Relaxed structures from a DFT study of SiHN(C(CH3)(NCH3))(CH3) adsorbed on Co/Si-terminated CoSi(100)

They can include metastable forms and reference structures, such as a clean host or a free molecule. Learned potentials proposed many of the starting structures, and made any amorphous part.

A slab (C4Co48H10N2Si49), relaxed in rev-vdW-DF2 with the first 48 atoms held:
113
Lattice="12.4992 0 0 -3.1248 9.3744 0 0 0 25" pbc="T T F"
Co 0 2.219 6
Co 6.25 2.219 6
Co 3.125 5.344 6
Co 9.374 5.344 6
Co 0 8.469 6
Co 6.25 8.469 6
Si 0.983 0 6.055
Si 7.232 0 6.055
Si 4.107 3.125 6.055
Si 10.357 3.125 6.055
Si 0.983 6.25 6.055
Si 7.232 6.25 6.055
Si 4.687 0.58 6.874
Si 10.937 0.58 6.874
Co 2.468 1.562 6.929
Co 8.718 1.562 6.929
Si 1.562 3.704 6.874
Si 7.812 3.704 6.874
Co -0.657 4.687 6.929
Co 5.593 4.687 6.929
Si -1.562 6.829 6.874
Si 4.687 6.829 6.874
Co 2.468 7.812 6.929
Co 8.718 7.812 6.929
Co 4.687 2.468 8.21
Co 10.937 2.468 8.21
Co 1.562 5.593 8.21
Co 7.812 5.593 8.21
Co -1.562 8.718 8.21
Co 4.687 8.718 8.21
Si 0.58 1.562 8.264
Si 6.829 1.562 8.264
Si 3.704 4.687 8.264
Si 9.954 4.687 8.264
Si 0.58 7.812 8.264
Si 6.829 7.812 8.264
Co 5.344 0 9.139
Co 11.594 0 9.139
Si 3.125 0.983 9.084
Si 9.374 0.983 9.084
Co 2.219 3.125 9.139
Co 8.469 3.125 9.139
Si 0 4.107 9.084
Si 6.25 4.107 9.084
Co -0.906 6.25 9.139
Co 5.344 6.25 9.139
Si 3.125 7.232 9.084
Si 9.374 7.232 9.084
Co 0.009 2.235 10.425
Co 6.269 2.21 10.42
Co 3.123 5.338 10.44
Co 9.391 5.339 10.427
Co 0.011 8.464 10.43
Co 6.256 8.469 10.421
Si 0.983 0.007 10.481
Si 4.111 3.115 10.486
Si 10.361 3.135 10.502
Si 0.977 6.24 10.511
Si 7.234 6.248 10.484
Si 4.105 9.373 10.497
Si 4.694 0.549 11.307
Si 10.94 0.579 11.298
Co 2.481 1.538 11.314
Co 8.74 1.542 11.314
Si 1.576 3.701 11.299
Si 7.818 3.691 11.306
Co 5.628 4.658 11.291
Si -1.552 6.828 11.319
Si 4.692 6.821 11.302
Co 2.479 7.758 11.334
Co 8.719 7.797 11.283
Co -0.638 4.694 11.355
Co 4.754 2.457 12.586
Co 10.977 2.489 12.631
Co 7.856 5.622 12.607
Co 4.728 8.737 12.61
Co -1.53 8.754 12.592
Co 1.587 5.544 12.742
Si 6.864 1.535 12.849
Si 3.81 4.646 12.79
Si 9.961 4.678 12.84
Si 0.588 7.785 12.831
Si 6.854 7.81 12.845
Si 0.627 1.569 12.869
Co 2.325 3.046 13.394
Co 8.453 3.075 13.419
Co 5.337 6.199 13.404
Si 9.42 7.226 13.411
Co 2.205 9.303 13.415
Co 8.46 9.343 13.399
Si 3.226 0.936 13.499
Si 9.464 0.944 13.477
Si -0.059 4.039 13.542
Si 6.345 4.076 13.482
Co -0.948 6.2 13.525
Si 3.222 7.183 13.503
Si 1.998 4.602 14.838
H -1.356 8.288 15.432
N 0.155 4.145 15.52
N -0.816 6.264 15.475
H 0.538 2.088 15.609
H 2.536 5.316 16.05
C -0.392 5.264 16.192
C -1.196 7.5 16.176
C 0.095 2.859 16.252
H 11.546 2.594 16.459
H -2.135 7.363 16.738
H -0.403 7.832 16.862
H 0.67 2.894 17.188
C -0.36 5.235 17.692
H -1.044 4.462 18.075
H 0.649 4.985 18.054
H -0.657 6.191 18.128

A slab (C4Co48H10N2Si49), relaxed in rev-vdW-DF2 with the first 48 atoms held:
113
Lattice="12.4992 0 0 -3.1248 9.3744 0 0 0 25" pbc="T T F"
Co 0 2.219 6
Co 6.25 2.219 6
Co 3.125 5.344 6
Co 9.374 5.344 6
Co 0 8.469 6
Co 6.25 8.469 6
Si 0.983 0 6.055
Si 7.232 0 6.055
Si 4.107 3.125 6.055
Si 10.357 3.125 6.055
Si 0.983 6.25 6.055
Si 7.232 6.25 6.055
Si 4.687 0.58 6.874
Si 10.937 0.58 6.874
Co 2.468 1.562 6.929
Co 8.718 1.562 6.929
Si 1.562 3.704 6.874
Si 7.812 3.704 6.874
Co -0.657 4.687 6.929
Co 5.593 4.687 6.929
Si -1.562 6.829 6.874
Si 4.687 6.829 6.874
Co 2.468 7.812 6.929
Co 8.718 7.812 6.929
Co 4.687 2.468 8.21
Co 10.937 2.468 8.21
Co 1.562 5.593 8.21
Co 7.812 5.593 8.21
Co -1.562 8.718 8.21
Co 4.687 8.718 8.21
Si 0.58 1.562 8.264
Si 6.829 1.562 8.264
Si 3.704 4.687 8.264
Si 9.954 4.687 8.264
Si 0.58 7.812 8.264
Si 6.829 7.812 8.264
Co 5.344 0 9.139
Co 11.594 0 9.139
Si 3.125 0.983 9.084
Si 9.374 0.983 9.084
Co 2.219 3.125 9.139
Co 8.469 3.125 9.139
Si 0 4.107 9.084
Si 6.25 4.107 9.084
Co -0.906 6.25 9.139
Co 5.344 6.25 9.139
Si 3.125 7.232 9.084
Si 9.374 7.232 9.084
Co 0.014 2.212 10.418
Co 6.261 2.221 10.426
Co 3.132 5.338 10.428
Co 9.38 5.353 10.404
Co 0.018 8.468 10.433
Co 6.256 8.461 10.413
Si 0.99 0.008 10.487
Si 7.231 0.013 10.508
Si 4.109 3.122 10.507
Si 10.357 3.115 10.472
Si 0.983 6.246 10.5
Si 7.232 6.243 10.47
Si 10.945 0.526 11.314
Si 4.702 0.577 11.311
Co 2.494 1.535 11.314
Co 8.707 1.566 11.34
Si 1.564 3.685 11.309
Si 7.818 3.686 11.321
Co -0.64 4.643 11.335
Co 5.611 4.658 11.318
Si -1.535 6.84 11.296
Si 4.681 6.821 11.302
Co 2.49 7.789 11.318
Co 8.739 7.8 11.329
Co 10.965 2.375 12.558
Co 4.766 2.496 12.64
Co 1.602 5.608 12.617
Co 7.832 5.611 12.584
Co -1.531 8.758 12.614
Co 4.752 8.761 12.635
Si 9.943 4.777 12.663
Si 6.846 7.76 12.71
Si 0.594 1.523 12.862
Si 3.73 4.671 12.856
Si 0.603 7.801 12.873
Si 6.902 1.583 12.961
Co 2.204 3.063 13.411
Co -0.935 6.214 13.394
Co 5.333 6.203 13.412
Co 2.22 9.334 13.406
Si 9.403 0.934 13.548
Si 3.23 0.954 13.473
Si 0.092 4.08 13.54
Si 6.366 4.091 13.501
Si 3.218 7.194 13.469
Si 9.474 7.186 13.499
Co 8.593 3.12 13.556
Co 8.472 9.235 13.574
Si 10.626 3.225 14.65
N 10.266 0.164 15.073
H 8.993 3.418 15.13
H 5.599 8.118 15.262
C 11.355 0.75 15.715
C 6.462 8.473 15.842
N 11.356 2.108 15.885
H 7.12 7.616 16.039
H 0.918 2.542 16.266
H 9.07 8.239 16.347
H 0.751 0.255 16.598
C 9.082 9.293 16.64
C -0.083 2.696 16.711
H -0.254 3.778 16.775
H 6.1 8.899 16.792
H 11.86 0.007 17.686
H -0.098 2.275 17.727

A slab (C4Co48H10N2Si49), relaxed in rev-vdW-DF2 with the first 48 atoms held:
113
Lattice="12.4992 0 0 -3.1248 9.3744 0 0 0 25" pbc="T T F"
Co 0 2.219 6
Co 6.25 2.219 6
Co 3.125 5.344 6
Co 9.374 5.344 6
Co 0 8.469 6
Co 6.25 8.469 6
Si 0.983 0 6.055
Si 7.232 0 6.055
Si 4.107 3.125 6.055
Si 10.357 3.125 6.055
Si 0.983 6.25 6.055
Si 7.232 6.25 6.055
Si 4.687 0.58 6.874
Si 10.937 0.58 6.874
Co 2.468 1.562 6.929
Co 8.718 1.562 6.929
Si 1.562 3.704 6.874
Si 7.812 3.704 6.874
Co -0.657 4.687 6.929
Co 5.593 4.687 6.929
Si -1.562 6.829 6.874
Si 4.687 6.829 6.874
Co 2.468 7.812 6.929
Co 8.718 7.812 6.929
Co 4.687 2.468 8.21
Co 10.937 2.468 8.21
Co 1.562 5.593 8.21
Co 7.812 5.593 8.21
Co -1.562 8.718 8.21
Co 4.687 8.718 8.21
Si 0.58 1.562 8.264
Si 6.829 1.562 8.264
Si 3.704 4.687 8.264
Si 9.954 4.687 8.264
Si 0.58 7.812 8.264
Si 6.829 7.812 8.264
Co 5.344 0 9.139
Co 11.594 0 9.139
Si 3.125 0.983 9.084
Si 9.374 0.983 9.084
Co 2.219 3.125 9.139
Co 8.469 3.125 9.139
Si 0 4.107 9.084
Si 6.25 4.107 9.084
Co -0.906 6.25 9.139
Co 5.344 6.25 9.139
Si 3.125 7.232 9.084
Si 9.374 7.232 9.084
Co 0.018 2.228 10.421
Co 6.258 2.202 10.422
Co 3.127 5.335 10.429
Co 9.388 5.34 10.419
Co 0.008 8.467 10.436
Co 6.26 8.472 10.422
Si 0.986 0.005 10.501
Si 7.228 0.001 10.496
Si 4.112 3.105 10.482
Si 10.37 3.122 10.486
Si 0.974 6.251 10.499
Si 7.236 6.26 10.481
Si 4.678 0.557 11.319
Si 10.948 0.573 11.303
Co 8.74 1.539 11.31
Co 2.467 1.56 11.345
Si 1.579 3.695 11.3
Si 7.808 3.688 11.29
Co 5.637 4.655 11.277
Si -1.549 6.828 11.327
Si 4.692 6.827 11.289
Co 2.472 7.774 11.326
Co 8.731 7.795 11.303
Co -0.622 4.675 11.372
Co 4.727 2.468 12.61
Co 10.994 2.486 12.61
Co 7.848 5.625 12.594
Co -1.526 8.744 12.628
Co 4.728 8.74 12.607
Si 3.798 4.634 12.704
Si 9.93 4.671 12.694
Co 1.603 5.573 12.66
Si 0.635 1.543 12.91
Si 6.855 1.538 12.851
Si 0.575 7.78 12.869
Si 6.859 7.805 12.853
Co 8.455 3.078 13.395
Co 5.341 6.193 13.373
Co 2.191 9.309 13.42
Co 8.455 9.338 13.416
Si 9.463 0.945 13.465
Si 3.201 0.977 13.53
Co 2.225 3.144 13.494
Si 6.344 4.073 13.47
Co -0.976 6.181 13.531
Si 3.226 7.189 13.465
Si 9.431 7.22 13.472
Si 0.061 3.977 13.551
Si 2.262 4.931 14.855
N -0.764 4.79 15.059
H 10.4 3.176 15.251
H 3.498 5.14 15.679
C -0.218 5.875 15.728
C 10.635 4.11 15.778
H 9.721 4.721 15.822
N 1.134 5.887 15.914
H 1.577 7.961 16.105
H -2.133 6.648 16.352
C -1.08 6.705 16.643
H -0.784 7.761 16.591
C 1.712 7.009 16.655
H 10.973 3.866 16.798
H 2.788 6.838 16.772
H -0.979 6.371 17.692
H 1.262 7.101 17.654

A slab (C4Co48H10N2Si49), relaxed in rev-vdW-DF2 with the first 48 atoms held:
113
Lattice="12.4992 0 0 -3.1248 9.3744 0 0 0 25" pbc="T T F"
Co 0 2.219 6
Co 6.25 2.219 6
Co 3.125 5.344 6
Co 9.374 5.344 6
Co 0 8.469 6
Co 6.25 8.469 6
Si 0.983 0 6.055
Si 7.232 0 6.055
Si 4.107 3.125 6.055
Si 10.357 3.125 6.055
Si 0.983 6.25 6.055
Si 7.232 6.25 6.055
Si 4.687 0.58 6.874
Si 10.937 0.58 6.874
Co 2.468 1.562 6.929
Co 8.718 1.562 6.929
Si 1.562 3.704 6.874
Si 7.812 3.704 6.874
Co -0.657 4.687 6.929
Co 5.593 4.687 6.929
Si -1.562 6.829 6.874
Si 4.687 6.829 6.874
Co 2.468 7.812 6.929
Co 8.718 7.812 6.929
Co 4.687 2.468 8.21
Co 10.937 2.468 8.21
Co 1.562 5.593 8.21
Co 7.812 5.593 8.21
Co -1.562 8.718 8.21
Co 4.687 8.718 8.21
Si 0.58 1.562 8.264
Si 6.829 1.562 8.264
Si 3.704 4.687 8.264
Si 9.954 4.687 8.264
Si 0.58 7.812 8.264
Si 6.829 7.812 8.264
Co 5.344 0 9.139
Co 11.594 0 9.139
Si 3.125 0.983 9.084
Si 9.374 0.983 9.084
Co 2.219 3.125 9.139
Co 8.469 3.125 9.139
Si 0 4.107 9.084
Si 6.25 4.107 9.084
Co -0.906 6.25 9.139
Co 5.344 6.25 9.139
Si 3.125 7.232 9.084
Si 9.374 7.232 9.084
Co 0.008 2.202 10.422
Co 6.267 2.228 10.421
Co 3.138 5.34 10.419
Co 9.376 5.335 10.429
Co 0.01 8.472 10.422
Co 6.257 8.467 10.436
Si 0.978 0.001 10.496
Si 7.235 0.005 10.501
Si 4.12 3.122 10.486
Si 10.362 3.105 10.483
Si 0.986 6.26 10.481
Si 7.223 6.251 10.499
Si 4.698 0.572 11.303
Si 10.928 0.558 11.319
Co 2.49 1.539 11.31
Co 8.716 1.56 11.345
Si 1.558 3.688 11.29
Si 7.829 3.695 11.3
Co -0.614 4.655 11.278
Si -1.557 6.827 11.289
Si 4.7 6.828 11.327
Co 2.481 7.795 11.303
Co 8.721 7.774 11.325
Co 5.627 4.675 11.373
Co 4.744 2.485 12.609
Co 10.976 2.468 12.61
Co 1.598 5.625 12.594
Co -1.522 8.74 12.607
Co 4.723 8.744 12.628
Si 10.047 4.635 12.705
Si 3.679 4.67 12.693
Co 7.852 5.574 12.659
Si 0.605 1.538 12.851
Si 6.885 1.543 12.911
Si 0.609 7.805 12.853
Si 6.824 7.779 12.868
Co 2.205 3.078 13.395
Co -0.909 6.193 13.373
Co 2.205 9.338 13.416
Co 8.44 9.309 13.42
Si 3.212 0.945 13.464
Si 9.45 0.978 13.53
Co 8.474 3.145 13.495
Si 0.094 4.073 13.47
Co 5.273 6.18 13.532
Si 3.181 7.22 13.471
Si 9.476 7.189 13.464
Si 6.309 3.976 13.55
Si 8.505 4.936 14.856
N 5.481 4.787 15.056
H 4.159 3.164 15.257
H 9.74 5.148 15.681
C 6.022 5.879 15.719
C 4.383 4.105 15.776
H 3.464 4.708 15.81
N 7.374 5.893 15.909
H 7.811 7.97 16.086
H 4.103 6.64 16.346
C 5.156 6.705 16.634
C 7.948 7.022 16.643
H 5.444 7.762 16.581
H 4.719 3.874 16.8
H 9.024 6.856 16.763
H 7.495 7.121 17.64
H 5.262 6.374 17.684

A slab (C4Co48H10N2Si49), relaxed in rev-vdW-DF2 with the first 48 atoms held:
113
Lattice="12.4992 0 0 -3.1248 9.3744 0 0 0 25" pbc="T T F"
Co 0 2.219 6
Co 6.25 2.219 6
Co 3.125 5.344 6
Co 9.374 5.344 6
Co 0 8.469 6
Co 6.25 8.469 6
Si 0.983 0 6.055
Si 7.232 0 6.055
Si 4.107 3.125 6.055
Si 10.357 3.125 6.055
Si 0.983 6.25 6.055
Si 7.232 6.25 6.055
Si 4.687 0.58 6.874
Si 10.937 0.58 6.874
Co 2.468 1.562 6.929
Co 8.718 1.562 6.929
Si 1.562 3.704 6.874
Si 7.812 3.704 6.874
Co -0.657 4.687 6.929
Co 5.593 4.687 6.929
Si -1.562 6.829 6.874
Si 4.687 6.829 6.874
Co 2.468 7.812 6.929
Co 8.718 7.812 6.929
Co 4.687 2.468 8.21
Co 10.937 2.468 8.21
Co 1.562 5.593 8.21
Co 7.812 5.593 8.21
Co -1.562 8.718 8.21
Co 4.687 8.718 8.21
Si 0.58 1.562 8.264
Si 6.829 1.562 8.264
Si 3.704 4.687 8.264
Si 9.954 4.687 8.264
Si 0.58 7.812 8.264
Si 6.829 7.812 8.264
Co 5.344 0 9.139
Co 11.594 0 9.139
Si 3.125 0.983 9.084
Si 9.374 0.983 9.084
Co 2.219 3.125 9.139
Co 8.469 3.125 9.139
Si 0 4.107 9.084
Si 6.25 4.107 9.084
Co -0.906 6.25 9.139
Co 5.344 6.25 9.139
Si 3.125 7.232 9.084
Si 9.374 7.232 9.084
Co 0.011 2.232 10.415
Co 6.256 2.211 10.431
Co 3.143 5.344 10.423
Co 9.378 5.331 10.421
Co 0.025 8.466 10.408
Co 6.259 8.474 10.428
Si 0.989 0.005 10.462
Si 7.233 0.001 10.505
Si 4.106 3.115 10.505
Si 10.355 3.127 10.483
Si 0.993 6.26 10.487
Si 7.226 6.255 10.5
Si 4.679 0.558 11.326
Si 10.951 0.572 11.323
Co 2.487 1.523 11.346
Co 8.741 1.532 11.325
Si 1.59 3.724 11.282
Si 7.811 3.683 11.305
Co -0.65 4.696 11.333
Co 5.606 4.658 11.316
Si -1.554 6.775 11.291
Si 4.701 6.826 11.307
Co 2.498 7.787 11.313
Co 8.706 7.817 11.322
Co -1.491 8.61 12.52
Co 4.72 2.477 12.624
Co 10.963 2.499 12.598
Co 1.61 5.644 12.614
Co 7.847 5.599 12.618
Co 4.761 8.75 12.636
Si 0.589 1.639 12.703
Si 6.845 1.541 12.845
Si 9.977 4.646 12.816
Si 0.611 7.768 12.847
Si 3.741 4.687 12.88
Si 6.893 7.834 12.918
Co 2.192 3.121 13.374
Co 8.457 3.064 13.424
Si 0.104 4.084 13.434
Co 5.353 6.213 13.399
Si 9.383 7.141 13.412
Co 2.193 9.313 13.426
Si 9.502 0.96 13.502
Si 6.33 4.058 13.476
Si 3.236 7.209 13.479
Co 8.61 9.348 13.543
Si 3.179 0.982 13.624
Co -0.986 6.167 13.642
Si -1.837 9.114 14.618
H 12.256 0.33 15.075
H 10.617 4.156 15.561
N -1.128 6.113 15.635
H -0.241 4.263 16.235
C -1.228 4.761 16.204
N -1.322 8.401 16.179
C -1.056 7.1 16.505
H 1.529 1.008 16.808
C 1.926 0.067 17.213
H 10.831 4.754 17.212
H 2.978 0.253 17.485
C -0.65 6.842 17.94
H -0.109 5.897 18.032
H -1.778 9.193 18.115
H 0.011 7.64 18.295
H -1.521 6.811 18.616
